Relaxed structures from a DFT study of these cases:
- tetrakis(tert-butoxo)hafnium adsorbed on a full inhibitor layer of (dimethylamino)trimethylsilane (bound by SiMe3(NMe2) + H* → SiC3H9* + C2H7N; 2.5 per nm²) on amorphous HfO2 with 6.7 OH per nm²
- the reaction O-H* + Hf(OtBu)4 → O-Hf(OtBu)3* + tBuOH (Hf(OtBu)4 = tetrakis(tert-butoxo)hafnium) at a full inhibitor layer of (dimethylamino)trimethylsilane (bound by SiMe3(NMe2) + H* → SiC3H9* + C2H7N; 2.5 per nm²) on amorphous HfO2 with 6.7 OH per nm²
- the reaction O-[C3H9Si]* + Hf(OtBu)4 → O-Hf(OtBu)3* + [C3H9Si]OtBu (Hf(OtBu)4 = tetrakis(tert-butoxo)hafnium) at a full inhibitor layer of (dimethylamino)trimethylsilane (bound by SiMe3(NMe2) + H* → SiC3H9* + C2H7N; 2.5 per nm²) on amorphous HfO2 with 6.7 OH per nm²
- tetrakis(tert-butoxo)hafnium adsorbed on a full inhibitor layer of (dimethylamino)trimethylsilane (bound by SiMe3(NMe2) + H* → SiC3H9* + C2H7N; 2.5 per nm²), less one molecule per cell, on amorphous HfO2 with 6.7 OH per nm²
- the reaction O-H* + Hf(OtBu)4 → O-Hf(OtBu)3* + tBuOH (Hf(OtBu)4 = tetrakis(tert-butoxo)hafnium) at a full inhibitor layer of (dimethylamino)trimethylsilane (bound by SiMe3(NMe2) + H* → SiC3H9* + C2H7N; 2.5 per nm²), less one molecule per cell, on amorphous HfO2 with 6.7 OH per nm²
- the reaction O-[C3H9Si]* + Hf(OtBu)4 → O-Hf(OtBu)3* + [C3H9Si]OtBu (Hf(OtBu)4 = tetrakis(tert-butoxo)hafnium) at a full inhibitor layer of (dimethylamino)trimethylsilane (bound by SiMe3(NMe2) + H* → SiC3H9* + C2H7N; 2.5 per nm²), less one molecule per cell, on amorphous HfO2 with 6.7 OH per nm²

They can include metastable forms and reference structures, such as a clean host or a free molecule. Learned potentials proposed many of the starting structures, and made any amorphous part.

A slab (C25H74Hf29O67Si3), relaxed in r2SCAN+rVV10 with the first 49 atoms held:
198
Lattice="11.0452 0 0 -0.3012 10.8186 0 0 0 35" pbc="T T F"
H 3.936 6.808 6
O 4.147 7.473 6.655
H 0.503 1.544 7.021
H 2.618 3.776 7.005
O 1.034 0.885 7.479
O 1.971 3.436 7.627
H 6.892 8.544 7.691
O 1.544 9.102 7.869
O 9.528 8.735 8.066
Hf 3.057 7.979 8.209
H 4.377 10.627 8.22
O 2.018 6.307 8.3
O 4.565 9.685 8.311
O 6.901 8.257 8.61
Hf -0.088 9.996 8.559
O 10.165 4.413 8.75
Hf 2.333 1.742 8.914
O 4.261 1.958 8.916
Hf 1.026 4.792 8.981
H 6.879 6.044 8.958
O 9.872 0.572 9.287
O 6.962 5.309 9.578
O 7.571 2.533 9.751
Hf 8.725 8.243 9.782
O 1.72 0.124 9.932
Hf 5.617 9.168 10.042
O 1.548 3.061 10.13
Hf 8.717 4.309 10.109
O 3.958 7.954 10.117
Hf 5.618 2.347 10.356
O 9.403 6.454 10.389
O 10.53 9.066 10.431
O 5.564 0.263 10.567
Hf 8.797 1.012 10.78
O 7.66 9.826 10.836
O 0.983 5.385 10.872
O 5.046 4.194 10.951
O 6.887 7.56 10.973
O 9.74 2.813 11.216
Hf 6.206 5.764 11.69
O 1.466 8.172 11.661
Hf 0.733 10.249 11.7
Hf -0.152 6.857 11.828
Hf 0.517 3.438 11.92
O 7.726 4.499 11.956
O 4.279 2.079 12.061
O 6.846 1.814 12.203
Hf 3.387 7.977 12.179
O 5.192 9.052 12.168
O 9.964 0.185 12.263
O 0.997 1.494 12.35
O 4.174 6.126 12.347
Hf 5.183 0.309 12.649
O 10.283 5.044 12.599
O 2.783 10.196 12.575
Hf 4.038 3.951 12.814
O 9.402 8.105 12.805
Hf 7.376 8.683 12.756
O 2.065 4.026 13.149
O 6.746 6.884 13.48
O 6.721 10.46 13.482
Hf 7.475 3.155 13.581
O 5.803 4.329 13.607
O 0.439 9.908 13.73
O 0.384 6.874 13.919
Hf 10.776 1.069 13.991
O -0.062 3.159 14.201
O 2.997 8.096 14.241
O 8.846 1.753 14.326
Hf 10.234 5.153 14.585
O 4.209 10.803 14.565
O 3.846 2.77 14.775
Hf 10.139 8.61 14.752
Hf 2.249 10.079 14.754
O 6.452 1.874 14.881
O 8.287 4.702 14.85
O 7.918 8.755 14.88
H 5.73 4.917 14.969
O 1.548 1.227 15.068
Hf 1.869 3.338 15.096
Hf 7.88 0.161 15.158
O 3.203 5.205 15.166
Hf 7.458 6.677 15.402
Hf 1.902 6.818 15.366
O 9.602 10.53 15.379
O 9.493 6.842 15.624
O 0.756 5.026 15.827
Hf 4.821 1.466 15.908
O 5.83 5.36 15.89
O 0.989 8.64 15.865
O 3.369 0.024 16.693
O 6.647 0.308 16.838
Hf 4.166 4.874 16.947
O 2.601 3.378 17.148
O 6.88 7.433 17.143
H 10.508 2.724 17.229
O 2.938 6.638 17.193
H 0.309 1.171 17.344
H 2.715 0.233 17.366
O 5.176 2.993 17.369
H 6.105 3.125 17.59
H 6.256 6.974 17.714
H 9.182 10.433 17.849
C 0.095 2.103 17.874
H 2.974 7.207 17.966
H 8.228 8.953 18.093
Si 7.136 0.138 18.423
H 8.136 2.414 18.406
H 0.742 5.222 18.427
H -0.209 8.746 18.383
Si 1.631 2.988 18.454
C 8.398 9.97 18.456
O 4.81 5.508 18.738
H 10.555 1.85 18.765
H 0.329 7.121 18.803
H 2.156 9.329 18.766
H 5.224 9.185 18.904
C 7.549 1.829 19.125
C 1.147 4.601 19.228
C -0.109 8.036 19.202
H 4.531 10.761 19.292
H 2.383 0.817 19.429
H 6.674 2.412 19.412
C 5.441 10.158 19.351
H 8.795 9.92 19.472
C 2.577 1.875 19.618
H 3.651 2.055 19.552
H 7.781 4.932 19.579
H 7.538 6.678 19.583
H 9.944 7.798 19.59
H 2.709 7.882 19.641
H 1.998 5.127 19.671
C 2.188 8.839 19.741
H 8.174 1.723 20.017
H 0.374 4.483 19.989
C 7.3 5.753 20.117
Si 5.45 5.52 20.245
C 0.784 8.61 20.287
H 2.776 9.447 20.428
H 5.682 10.015 20.407
H 2.264 2.066 20.65
H 5.336 3.034 20.734
O 0.255 9.873 20.708
H 4.898 7.89 20.85
H 7.754 5.811 21.11
H 9.618 3.919 21.217
C 5.025 3.966 21.205
H 1.196 6.686 21.214
C 4.745 6.903 21.289
H 3.946 3.908 21.372
H 3.674 6.771 21.461
C 0.834 7.676 21.496
H 8.42 8.608 21.506
H 1.057 4.027 21.939
H -0.167 7.562 21.917
H 7.704 10.185 21.892
H 4.191 0.292 22.009
O 10.793 1.749 22.125
H 8.469 3.033 22.225
C 9.366 3.657 22.245
H 5.504 4.013 22.188
C 7.822 9.154 22.24
H 5.231 6.892 22.27
H 1.498 8.076 22.271
H 6.833 8.693 22.287
Hf 0.043 10.741 22.432
H 3.832 9.411 22.519
H 9.136 4.576 22.79
C 10.518 2.912 22.905
C 0.73 3.776 22.948
C 4 10.434 22.86
H 5.026 10.508 23.228
H 1.537 3.235 23.447
H 9.331 7.159 23.351
O 1.7 10.769 23.395
H 0.547 4.705 23.493
O 9.768 9.786 23.475
H 3.55 2.102 23.618
C 8.51 9.145 23.601
C 3.002 10.804 23.951
C 8.738 7.713 24.079
H 7.785 7.194 24.212
H 7.778 0.106 24.265
H 9.258 1.837 24.297
C 10.135 2.485 24.32
C 3.575 1.399 24.453
C 7.679 9.914 24.625
H 2.838 8.796 24.728
H 10.958 1.935 24.789
H 6.724 9.413 24.801
H 4.559 1.46 24.924
H 9.912 3.352 24.945
H 9.272 7.715 25.031
C 3.055 9.8 25.098
H 2.82 1.695 25.184
H 4.043 9.794 25.563
H 8.218 9.984 25.571
H 2.313 10.055 25.858

A slab (C25H74Hf29O67Si3), relaxed in r2SCAN+rVV10 with the first 49 atoms held:
198
Lattice="11.0452 0 0 -0.3012 10.8186 0 0 0 35" pbc="T T F"
H 3.936 6.808 6
O 4.147 7.473 6.655
H 0.503 1.544 7.021
H 2.618 3.776 7.005
O 1.034 0.885 7.479
O 1.971 3.436 7.627
H 6.892 8.544 7.691
O 1.544 9.102 7.87
O 9.528 8.735 8.066
Hf 3.057 7.979 8.209
H 4.377 10.627 8.22
O 2.018 6.307 8.3
O 4.565 9.685 8.311
O 6.901 8.257 8.61
Hf -0.088 9.996 8.559
O 10.165 4.413 8.75
Hf 2.333 1.742 8.914
O 4.261 1.958 8.916
Hf 1.026 4.792 8.981
H 6.879 6.044 8.958
O 9.872 0.572 9.287
O 6.962 5.309 9.578
O 7.571 2.533 9.751
Hf 8.725 8.243 9.782
O 1.72 0.124 9.932
Hf 5.617 9.168 10.042
O 1.548 3.061 10.13
Hf 8.717 4.309 10.109
O 3.958 7.954 10.117
Hf 5.618 2.347 10.356
O 9.403 6.454 10.389
O 10.53 9.066 10.431
O 5.564 0.263 10.567
Hf 8.797 1.012 10.78
O 7.66 9.826 10.836
O 0.983 5.385 10.872
O 5.046 4.194 10.951
O 6.887 7.56 10.973
O 9.74 2.813 11.216
Hf 6.206 5.764 11.69
O 1.466 8.172 11.661
Hf 0.733 10.249 11.7
Hf -0.152 6.857 11.828
Hf 0.517 3.438 11.92
O 7.726 4.499 11.956
O 4.279 2.079 12.061
O 6.846 1.814 12.203
Hf 3.387 7.977 12.179
O 5.192 9.052 12.168
O 9.965 0.185 12.263
O 4.173 6.123 12.346
O 0.997 1.494 12.354
Hf 5.18 0.306 12.645
O 10.284 5.044 12.593
O 2.783 10.196 12.57
Hf 4.037 3.956 12.81
O 9.401 8.105 12.806
Hf 7.377 8.682 12.758
O 2.066 4.015 13.152
O 6.738 6.883 13.472
O 6.72 10.46 13.484
Hf 7.483 3.148 13.58
O 5.805 4.314 13.598
O 0.439 9.912 13.733
O 0.391 6.878 13.915
Hf 10.778 1.07 13.995
O -0.064 3.163 14.206
O 2.995 8.105 14.242
O 8.85 1.748 14.32
Hf 10.24 5.159 14.578
O 4.203 10.812 14.557
O 3.852 2.787 14.826
O 8.294 4.7 14.836
Hf 10.139 8.61 14.756
Hf 2.248 10.079 14.754
O 6.472 1.873 14.908
H 5.741 4.884 14.947
O 7.913 8.749 14.884
O 1.541 1.238 15.083
Hf 1.865 3.348 15.107
O 3.208 5.225 15.149
Hf 7.883 0.155 15.161
Hf 7.461 6.651 15.386
Hf 1.905 6.822 15.376
O 9.6 10.529 15.389
O 9.495 6.84 15.616
O 0.756 5.043 15.821
Hf 4.836 1.453 15.916
O 5.845 5.325 15.869
O 0.985 8.641 15.869
O 3.358 0.019 16.687
O 6.62 0.231 16.828
Hf 4.18 4.866 16.927
O 6.887 7.366 17.138
O 2.538 3.478 17.161
O 2.978 6.648 17.195
H 2.673 0.229 17.329
H 10.485 2.853 17.293
O 5.115 2.95 17.403
H 0.304 1.32 17.47
H 6.355 6.836 17.741
H 5.973 3.052 17.827
H 8.348 8.926 17.769
C 0.064 2.261 17.972
H 2.997 7.185 17.989
H 9.097 10.483 18.226
H 5.101 8.656 18.376
Si 6.628 10.587 18.4
Si 1.585 3.212 18.504
H 0.588 5.458 18.519
C 8.298 9.772 18.456
O 4.881 5.443 18.711
H 10.494 2.024 18.846
H -0.02 9.047 18.973
C 5.219 9.54 19.005
H 4.286 10.11 18.973
H 7.688 2.058 19.077
H 1.465 10.004 19.116
C 1.111 4.844 19.258
H 2.758 1.174 19.359
C 6.998 1.303 19.47
H 1.471 8.28 19.532
H 8.488 9.372 19.457
H 6.009 1.753 19.582
H 1.998 5.394 19.581
C 0.881 9.199 19.568
C 2.644 2.214 19.677
H 3.645 2.652 19.699
H 7.094 7.418 19.808
H 7.729 5.783 19.906
H 5.385 9.224 20.036
H 0.458 4.738 20.128
Si 5.277 5.754 20.269
C 7 6.472 20.344
H 3.723 7.711 20.324
H 7.349 1.045 20.474
H 9.784 10.652 20.556
H 0.491 0.827 20.748
H 2.257 2.207 20.698
H 9.769 3.256 20.758
H 5.88 3.415 20.964
C 4.011 6.918 21.016
C 0.532 9.521 21.018
C 10.705 10.769 21.125
C 5.259 4.225 21.349
H 3.105 6.381 21.311
H 7.296 6.635 21.385
H 8.213 3.703 21.47
H 4.248 3.84 21.499
O -0.199 8.421 21.532
H 2.413 10.514 21.465
C 9.191 3.268 21.683
H 4.403 7.406 21.913
H 2.379 8.786 21.86
H 6.755 8.94 21.897
C 1.793 9.704 21.857
H 9.049 2.236 22.016
H 0.843 3.485 22.124
H 10.751 0.131 22.172
O 10.082 5.408 22.247
H 5.653 4.495 22.335
H 7.96 10.155 22.347
C 9.911 4.09 22.746
C 7.094 9.592 22.704
Hf 10.211 7.239 22.906
H 1.521 9.946 22.888
H 6.294 10.295 22.945
C 0.246 3.507 23.038
H 0.173 2.489 23.43
O 8.503 7.856 23.544
H 5.949 7.266 23.629
H 0.766 4.129 23.771
H 8.11 4.618 23.818
C 7.482 8.757 23.922
C 9.075 4.149 24.024
H 2.928 7.967 24.215
H 8.896 3.15 24.43
O 0.393 7.256 24.37
C 6.294 7.939 24.417
H 2.81 6.226 24.506
H 5.465 8.587 24.706
H 8.886 10.215 24.679
H 9.593 4.738 24.788
C 2.696 7.21 24.966
C 8.019 9.652 25.036
H 6.586 7.335 25.279
H 1.296 9.546 25.305
H 7.26 10.362 25.371
C 1.268 7.394 25.47
H 3.415 7.297 25.783
H 8.329 9.043 25.887
H 1.045 5.329 26.067
C 1.078 8.788 26.061
H 0.047 8.918 26.394
C 0.914 6.323 26.498
H -0.127 6.433 26.807
H 1.743 8.947 26.912
H 1.55 6.405 27.381

A slab (C25H74Hf29O67Si3), relaxed in r2SCAN+rVV10 with the first 49 atoms held:
198
Lattice="11.0452 0 0 -0.3012 10.8186 0 0 0 35" pbc="T T F"
H 3.936 6.808 6
O 4.147 7.473 6.655
H 0.503 1.544 7.021
H 2.618 3.776 7.005
O 1.034 0.885 7.479
O 1.971 3.436 7.627
H 6.892 8.544 7.691
O 1.544 9.102 7.87
O 9.528 8.735 8.066
Hf 3.057 7.979 8.209
H 4.377 10.627 8.22
O 2.018 6.307 8.3
O 4.565 9.685 8.311
O 6.901 8.257 8.61
Hf -0.088 9.996 8.559
O 10.165 4.413 8.75
Hf 2.333 1.742 8.914
O 4.261 1.958 8.916
Hf 1.026 4.792 8.981
H 6.879 6.044 8.958
O 9.872 0.572 9.287
O 6.962 5.309 9.578
O 7.571 2.533 9.751
Hf 8.725 8.243 9.782
O 1.72 0.124 9.932
Hf 5.617 9.168 10.042
O 1.548 3.061 10.13
Hf 8.717 4.309 10.109
O 3.958 7.954 10.117
Hf 5.618 2.347 10.356
O 9.403 6.454 10.389
O 10.53 9.066 10.431
O 5.564 0.263 10.567
Hf 8.797 1.012 10.78
O 7.66 9.826 10.836
O 0.983 5.385 10.872
O 5.046 4.194 10.951
O 6.887 7.56 10.973
O 9.74 2.813 11.216
Hf 6.206 5.764 11.69
O 1.466 8.172 11.661
Hf 0.733 10.249 11.7
Hf -0.152 6.857 11.828
Hf 0.517 3.438 11.92
O 7.726 4.499 11.956
O 4.279 2.079 12.061
O 6.846 1.814 12.203
Hf 3.387 7.977 12.179
O 5.192 9.052 12.168
O 9.964 0.185 12.264
O 4.173 6.123 12.347
O 0.996 1.495 12.353
Hf 5.178 0.306 12.645
O 10.285 5.044 12.595
O 2.783 10.195 12.569
Hf 4.036 3.955 12.81
O 9.402 8.103 12.805
Hf 7.378 8.685 12.755
O 2.066 4.017 13.155
O 6.739 6.886 13.47
O 6.718 10.461 13.484
Hf 7.482 3.15 13.58
O 5.804 4.318 13.594
O 0.439 9.913 13.733
O 0.391 6.877 13.918
Hf 10.779 1.071 13.996
O -0.063 3.163 14.209
O 2.994 8.104 14.245
O 8.85 1.749 14.319
O 4.5 0 14.556
Hf 10.241 5.159 14.58
O 3.853 2.791 14.823
O 8.295 4.701 14.834
Hf 10.139 8.611 14.755
Hf 2.248 10.079 14.756
O 6.469 1.877 14.906
H 5.739 4.89 14.94
O 7.917 8.752 14.878
O 1.545 1.239 15.081
Hf 1.867 3.349 15.111
Hf 7.883 0.157 15.157
O 3.207 5.227 15.157
Hf 7.46 6.655 15.381
Hf 1.903 6.823 15.383
O 9.602 10.53 15.389
O 9.495 6.841 15.618
O 0.755 5.041 15.827
Hf 4.834 1.457 15.917
O 5.844 5.331 15.862
O 0.983 8.643 15.871
O 3.366 0.009 16.688
O 6.614 0.239 16.819
Hf 4.188 4.873 16.931
O 6.876 7.386 17.121
O 2.549 3.469 17.168
O 2.962 6.637 17.212
H 10.524 2.729 17.308
H 2.706 0.167 17.369
O 5.12 2.957 17.405
H 0.368 1.213 17.501
H 6.329 6.859 17.714
H 5.981 3.056 17.823
H 8.347 8.9 17.84
C 0.119 2.158 17.992
H 3.007 7.192 17.994
H 9.091 10.499 18.136
H 5.083 8.689 18.323
C 8.305 9.805 18.449
Si 6.627 10.601 18.39
Si 1.621 3.141 18.513
H 0.51 5.343 18.597
O 4.939 5.49 18.679
H 0.331 9.063 18.699
H 10.563 1.93 18.878
C 5.224 9.544 18.987
H 4.3 10.127 18.998
H 7.675 2.075 19.05
C 1.077 4.734 19.305
H 2.805 1.122 19.425
H 1.462 7.876 19.356
H 1.895 9.596 19.361
C 7 1.315 19.46
C 1.071 8.888 19.483
H 8.515 9.516 19.481
H 6.01 1.755 19.595
C 2.691 2.174 19.7
H 3.691 2.612 19.721
H 1.93 5.324 19.652
H 7.104 7.546 19.71
H 7.819 5.95 19.859
H 5.403 9.179 20
H 0.444 4.531 20.174
Si 5.372 5.802 20.23
C 7.055 6.615 20.274
H 10.131 10.615 20.33
H 9.692 7.945 20.364
H 7.374 1.058 20.456
H 3.777 7.731 20.456
H 2.29 2.203 20.717
H 6.241 3.539 20.828
C 0.467 9.025 20.877
H 0.935 0.351 20.99
C 4.089 6.877 21.059
H -0.072 6.95 21.065
C 10.482 7.925 21.115
C -0.144 10.409 21.074
C 5.524 4.244 21.253
H 3.194 6.306 21.317
H 7.333 6.828 21.31
H 4.573 3.724 21.389
H 4.512 0.02 21.506
O 1.503 8.875 21.828
H 4.503 7.275 21.993
H 6.223 9.377 22.043
H 10.028 8.037 22.103
H 10.455 10.48 22.069
H 5.89 4.516 22.248
H 5.289 1.389 22.326
H 2.115 4.578 22.35
C 4.648 0.516 22.47
H 3.67 0.864 22.816
H 0.495 4.997 22.932
H 7.021 10.69 22.93
C 6.31 9.864 23.016
C 1.45 4.549 23.215
H 1.28 3.504 23.485
C 4.946 10.364 23.486
Hf 2.281 8.537 23.55
O 4.087 9.245 23.611
H 6.708 9.138 23.728
H 0.595 0.985 23.905
H 4.098 4.825 23.86
O 2.229 6.666 23.999
H 9.708 9.905 24.289
C 2.066 5.318 24.383
C 3.439 4.749 24.726
H 6.019 1.087 24.809
O 1.223 9.518 24.809
C 5.366 0.212 24.854
C 0.833 0.974 24.971
H 3.368 3.698 25.016
H 1.864 1.31 25.097
H 4.38 0.533 25.197
H 0.167 5.691 25.34
C 9.978 9.893 25.347
H 0.173 1.678 25.482
C 0.368 10.38 25.529
C 1.142 5.272 25.596
H 3.884 5.31 25.55
H 5.47 10.325 25.581
H 9.882 8.87 25.716
H 1.001 4.245 25.94
H 9.275 10.528 25.89
H 1.567 5.859 26.412
C 0.774 10.333 26.998
H 1.812 10.65 27.109
H 0.681 9.315 27.379
H 0.443 0.171 27.6

A slab (C25H74Hf29O67Si3), relaxed in r2SCAN+rVV10 with the first 49 atoms held:
198
Lattice="11.0452 0 0 -0.3012 10.8186 0 0 0 35" pbc="T T F"
H 3.936 6.808 6
O 4.147 7.473 6.655
H 0.503 1.544 7.021
H 2.618 3.776 7.005
O 1.034 0.885 7.479
O 1.971 3.436 7.627
H 6.892 8.544 7.691
O 1.544 9.102 7.869
O 9.528 8.735 8.066
Hf 3.057 7.979 8.209
H 4.377 10.627 8.22
O 2.018 6.307 8.3
O 4.565 9.685 8.311
O 6.901 8.257 8.61
Hf -0.088 9.996 8.559
O 10.165 4.413 8.75
Hf 2.333 1.742 8.914
O 4.261 1.958 8.916
Hf 1.026 4.792 8.981
H 6.879 6.044 8.958
O 9.872 0.572 9.287
O 6.962 5.309 9.578
O 7.571 2.533 9.751
Hf 8.725 8.243 9.782
O 1.72 0.124 9.932
Hf 5.617 9.168 10.042
O 1.548 3.061 10.13
Hf 8.717 4.309 10.109
O 3.958 7.954 10.117
Hf 5.618 2.347 10.356
O 9.403 6.454 10.389
O 10.53 9.066 10.431
O 5.564 0.263 10.567
Hf 8.797 1.012 10.78
O 7.66 9.826 10.836
O 0.983 5.385 10.872
O 5.046 4.194 10.951
O 6.887 7.56 10.973
O 9.74 2.813 11.216
Hf 6.206 5.764 11.69
O 1.466 8.172 11.661
Hf 0.733 10.249 11.7
Hf -0.152 6.857 11.828
Hf 0.517 3.438 11.92
O 7.726 4.499 11.956
O 4.279 2.079 12.061
O 6.846 1.814 12.203
Hf 3.387 7.977 12.179
O 5.192 9.052 12.168
O 9.969 0.18 12.248
O 0.995 1.506 12.352
O 4.142 6.121 12.371
Hf 5.193 0.316 12.639
O 10.3 5.046 12.619
O 2.784 10.18 12.568
Hf 4.031 3.935 12.775
O 9.379 8.103 12.758
Hf 7.356 8.696 12.764
O 2.069 4.083 13.227
O 6.714 6.894 13.461
O 6.665 10.469 13.529
Hf 7.454 3.176 13.605
O 5.787 4.345 13.554
O 0.428 9.898 13.727
O 0.36 6.933 13.929
Hf 10.724 1.044 13.976
O -0.087 3.131 14.239
O 8.803 1.713 14.295
O 3.007 8.112 14.276
O 4.42 0.227 14.513
Hf 10.296 5.17 14.594
Hf 10.069 8.584 14.711
Hf 2.262 10.136 14.72
O 3.839 3.021 14.818
O 8.33 4.659 14.827
O 7.931 8.768 14.817
O 1.554 1.19 15.018
O 6.449 1.966 14.973
Hf 1.844 3.211 15.139
Hf 7.851 0.152 15.197
H 5.549 4.81 15.212
Hf 7.361 6.556 15.367
O 9.583 10.527 15.366
Hf 1.88 6.999 15.508
O 9.457 6.815 15.602
O 0.983 5.067 15.678
O 0.962 8.693 15.921
Hf 4.801 1.601 15.968
O 5.727 5.354 16.006
O 3.411 0.026 16.645
O 6.505 0.263 16.804
O 3.107 6.383 16.928
O 6.856 7.585 16.947
H 10.656 1.963 17.064
O 2.556 3.263 17.13
H 0.637 0.544 17.242
H 2.858 0.022 17.431
H 7.673 3.994 17.492
O 5.142 2.951 17.577
H 6.326 7.109 17.613
C 0.323 1.462 17.734
Hf 4.22 4.947 17.75
H 8.432 9.031 17.683
H 8.877 5.227 17.803
H 6.047 2.945 17.911
H 8.961 10.72 17.881
H 0.678 6.779 17.996
H 4.758 8.831 17.997
H -0.097 4.319 18.272
C 8.215 4.505 18.295
H 10.443 7.954 18.342
H 2.227 8.912 18.28
C 8.314 9.935 18.282
Si 6.539 10.502 18.344
Si 1.627 2.649 18.382
H 10.791 1.19 18.626
O 5.738 5.838 18.665
H 8.855 3.777 18.795
C 0.093 7.245 18.793
C 5.241 9.279 18.867
H 0.864 9.886 18.859
H 3.295 0.948 19.133
C 0.519 3.95 19.094
C 1.642 9.182 19.161
H 7.526 1.899 19.277
H 10.574 6.458 19.287
H 2.572 6.837 19.302
H 8.223 7.572 19.251
H 8.67 9.728 19.295
C 6.817 1.109 19.546
H 1.002 4.812 19.534
O 3.401 4.806 19.518
Si 7.086 5.421 19.495
H 5.651 8.466 19.467
H 4.478 9.782 19.467
C 2.707 1.743 19.596
H 5.826 1.55 19.659
H 10.894 3.516 19.839
C 1.013 7.95 19.778
H 2.295 9.663 19.889
H 3.403 2.427 20.076
C 7.949 6.946 20.097
O 2.108 7.043 20.129
H 2.094 1.286 20.379
H 7.114 0.741 20.533
H 8.859 6.702 20.645
H 5.897 3.594 20.656
H 7.308 7.521 20.766
H 10.411 8.85 20.802
C 6.618 4.358 20.947
C 0.275 8.299 21.053
H 7.481 3.86 21.397
Hf 2.907 5.166 21.447
H 0.005 7.389 21.582
H 4.388 1.071 21.695
H 6.14 4.977 21.712
H 0.888 8.921 21.705
H 5.605 8.494 21.815
H 10.25 3.294 21.929
H 5.752 2.136 22.084
O 1.056 5.288 22.112
H 3.164 8.885 22.105
H 9.455 5.553 22.224
O 3.406 3.485 22.293
O 4.063 6.414 22.362
C 4.904 1.597 22.5
H 0.765 2.763 22.574
C 10.906 3.325 22.801
C 5.672 8.113 22.835
H 6.47 7.37 22.884
H 2.298 1.16 23.081
C 0.211 4.776 23.132
C 3.226 8.52 23.132
H 5.284 0.852 23.203
C 3.953 2.551 23.219
C 9.968 5.594 23.185
C 4.342 7.489 23.244
H 10.174 6.637 23.432
H 2.268 8.065 23.395
H 5.93 8.942 23.498
H 10.387 2.841 23.632
C 2.835 1.722 23.849
H 5.497 3.925 23.829
H 3.406 9.368 23.795
H 9.294 5.191 23.946
C 4.717 3.319 24.293
H 2.121 2.345 24.386
H 1.898 4.397 24.433
C 0.93 4.897 24.474
H 3.26 1.007 24.556
H 1.101 5.952 24.7
H 5.234 6.218 24.747
C 4.433 6.953 24.67
H 4.048 3.984 24.842
H 5.183 2.633 25.004
H 3.494 6.473 24.953
H 0.344 4.461 25.286
H 4.634 7.763 25.375
